Relaxed surfaces of C13O9H9K9 (P1)

Miller indices refer to the conventional cell with roughly a = 44.1 Å, b = 5.5 Å, c = 4.2 Å, alpha = 104.0°, beta = 90.2°, gamma = 92.3°. A slab's termination, or an adsorbate's site, needn't be the most stable one. Unless it was free, the lattice is the bulk crystal's, which may come from another functional.

A (100) slab (26 C, 18 H, 18 K and 18 O atoms), relaxed in r2SCAN+rVV10 with the first 62 atoms held:
80
Lattice="4.2388 0 0 -1.3419 5.3287 0 0 0 58.5798" pbc="T T F"
C 3.375 1.442 12.516
C 1.961 1.452 12.513
C -0.161 2.392 13.294
C 1.254 2.394 13.295
C 1.958 3.345 14.075
C 3.37 3.343 14.071
C -0.164 4.294 14.85
C 1.249 4.295 14.852
C -0.871 5.24 15.627
C 1.952 5.249 15.626
C 1.176 0.857 16.411
C 2.586 0.871 16.402
C 0.467 1.794 17.199
C 3.291 1.815 17.206
C 1.164 2.748 17.984
C 2.586 2.718 18.04
C 0.446 3.661 18.752
C 3.318 3.551 18.969
H 0.991 4.368 19.352
O 2.82 4.091 20.043
K -0.102 1.236 20.386
K 0.812 3.962 21.968
O 1.993 1.229 22.072
H 2.357 2.005 22.525
O 3.016 3.575 23.816
K 0.054 0.905 23.973
H 2.669 2.858 24.369
O 2.074 1.299 25.776
K 0.752 3.959 25.771
H 2.402 2.035 26.316
O 2.998 3.61 27.62
K 0.08 0.942 27.688
H 2.672 2.884 28.175
O 2.085 1.324 29.518
K 0.758 3.988 29.546
H 2.407 2.054 30.069
K 0.084 0.957 31.436
O 2.997 3.622 31.388
H 2.674 2.895 31.942
O 2.086 1.331 33.272
K 0.758 3.995 33.31
H 2.408 2.06 33.825
O 2.996 3.626 35.149
K 0.084 0.961 35.191
H 2.673 2.898 35.703
O 2.084 1.333 37.029
K 0.756 3.998 37.07
H 2.405 2.062 37.583
K 0.081 0.962 38.948
O 2.993 3.628 38.909
H 2.67 2.899 39.462
O 2.081 1.334 40.785
K 0.753 3.998 40.831
H 2.402 2.061 41.341
K 0.077 0.959 42.702
O 2.99 3.627 42.671
H 2.666 2.896 43.221
O 2.079 1.33 44.536
K 0.748 3.99 44.596
H 2.396 2.052 45.1
K 0.072 0.943 46.445
O 2.982 3.617 46.443
K 0.356 0.807 8.094
H 0.076 3.094 8.132
O 2.52 2.421 8.156
C 0.643 3.513 8.941
C 2.015 3.289 8.985
C -0.076 4.144 9.955
C 2.743 4.082 9.965
C 0.623 4.949 10.886
C 2.037 4.938 10.856
C 1.256 0.516 11.721
C 4.082 0.516 11.707
H 2.671 2.901 47.017
O 2.068 1.319 48.371
K 0.743 4.003 48.364
H 2.346 2.088 48.904
O 2.973 3.57 50.001
K 0.016 1.002 50.12
H 2.649 3.473 50.903

A (2-10) slab (52 C, 36 H, 36 K and 36 O atoms), relaxed in r2SCAN+rVV10 with the first 99 atoms held:
160
Lattice="4.2388 0 0 -1.3128 44.9582 0 0 0 30.8584" pbc="T T F"
H -0.007 20.07 12.044
O -0.327 24.441 12.166
K 1.911 26.315 12.156
H 0.258 18.064 12.5
K 2.575 12.816 12.572
O 0.577 14.775 12.59
C 0.887 43.916 12.647
C 2.299 43.92 12.646
H -0.005 23.757 12.773
O -0.327 28.125 12.889
K 1.906 29.994 12.87
H 0.338 4.582 13.007
H 0.261 21.752 13.23
K 2.58 16.508 13.312
O 0.581 18.465 13.322
C -1.235 42.971 13.428
C 0.179 42.97 13.429
C 0.9 3.789 13.467
H -0.005 27.442 13.498
O 2.755 5.195 13.557
O -0.338 31.8 13.592
K 1.881 33.645 13.556
C 2.253 3.976 13.685
K 0.554 6.953 13.682
K 2.583 20.197 14.043
H 0.262 25.441 13.958
C 0.171 2.77 14.104
O 0.584 22.153 14.052
C 2.992 2.835 14.176
H -0.01 31.127 14.209
O -0.419 35.447 14.244
C 0.882 42.024 14.214
C 2.298 42.025 14.204
O 2.573 8.7 14.454
K 0.557 10.558 14.45
K 1.725 37.1 14.579
H 0.26 29.138 14.681
C 0.865 1.762 14.815
C 2.283 1.779 14.811
K 2.585 23.886 14.772
O 0.585 25.843 14.78
H -0.055 34.851 14.917
H 2.864 7.98 15.037
C 0.174 41.078 14.995
C 3.002 41.072 14.98
O 2.564 12.356 15.201
K 0.562 14.227 15.194
H 3.169 5.924 15.435
H 0.257 32.877 15.395
C 2.986 0.779 15.543
K 2.584 27.579 15.496
O 0.585 29.542 15.5
C 0.156 0.783 15.558
C 2.294 40.117 15.746
H 2.88 11.663 15.8
C 0.878 40.106 15.765
O 2.566 16.034 15.934
K 0.566 17.909 15.927
H 3.146 9.654 16.243
K 2.578 31.288 16.203
O 0.604 33.28 16.206
K 1.15 4.393 16.294
O 3.407 6.341 16.278
C -0.452 44.78 16.321
C 0.963 44.779 16.311
H 2.886 15.348 16.54
C 0.173 39.112 16.489
C 2.991 39.162 16.529
O 2.568 19.719 16.664
K 0.568 21.594 16.657
K 2.638 35.017 16.945
K 1.22 8.082 17.031
H 3.151 13.341 16.993
O 3.466 10.04 17.074
C 0.905 38.039 17.125
C -1.159 43.83 17.094
C 1.665 43.831 17.092
H 2.89 19.034 17.271
C 2.273 38.231 17.275
O 2.57 23.405 17.393
K 0.569 25.279 17.383
O 0.408 36.881 17.445
H 3.155 17.028 17.727
K 1.233 11.78 17.799
O 3.474 13.739 17.817
H 2.817 37.505 17.851
C -0.455 42.88 17.874
C 0.957 42.884 17.873
H 2.892 22.721 18
O 2.57 27.088 18.116
K 0.564 28.958 18.097
K 1.238 15.472 18.539
O 3.478 17.429 18.549
H 3.158 20.716 18.457
H 2.892 26.406 18.725
C -1.163 41.933 18.656
C 1.662 41.935 18.655
O 2.559 30.764 18.819
K 0.539 32.609 18.783
H 1.651 5.369 7.424
O -0.17 6.048 7.824
C 2.206 4.7 8.056
C 3.576 4.909 8.196
K 1.857 7.694 8.341
C 1.493 3.777 8.815
C 0.07 3.835 8.856
O 3.895 9.503 9.237
H -0.258 13.412 9.218
K 1.91 11.269 9.281
C 2.191 2.82 9.6
C 3.608 2.834 9.579
H -0.004 9.867 10.068
O 3.623 13.315 10.107
K 1.858 15.38 10.103
C 0.075 1.852 10.344
C 1.486 1.855 10.36
H 0.299 7.836 10.433
O -0.375 17.079 10.783
K 1.941 18.996 10.755
K 2.73 5.524 10.953
C 2.193 0.887 11.12
C 3.61 0.888 11.11
O 0.659 7.311 11.164
H 0.261 11.738 11.238
H -0.051 16.381 11.375
O -0.349 20.774 11.472
K 1.941 22.65 11.468
K 2.617 9.102 11.826
O 0.631 11.032 11.791
H 0.247 14.308 11.807
C -1.236 44.882 11.877
C 0.179 44.88 11.879
K 1.193 19.156 19.237
O 3.518 21.168 19.235
H 3.166 24.423 19.169
H 2.921 30.098 19.426
C -0.456 40.984 19.445
C 0.961 40.985 19.434
O 2.441 34.441 19.487
K 0.353 36.06 19.841
K 1.21 22.873 19.946
H 3.181 28.131 19.904
O -0.722 24.871 19.954
H 2.859 33.842 20.126
C -1.158 40.035 20.228
C 1.668 40.03 20.212
K 1.215 26.575 20.664
O -0.687 28.588 20.675
H 3.238 31.901 20.678
C -0.451 39.062 21.004
C 0.966 39.076 20.982
K 1.25 30.297 21.366
O -0.575 32.367 21.413
C 3.089 38.076 21.744
C 1.666 38.127 21.781
K 1.458 34.022 22.267
C -0.416 37.006 22.412
C 0.956 37.214 22.55
O -0.903 35.867 22.767
H 1.507 36.52 23.159
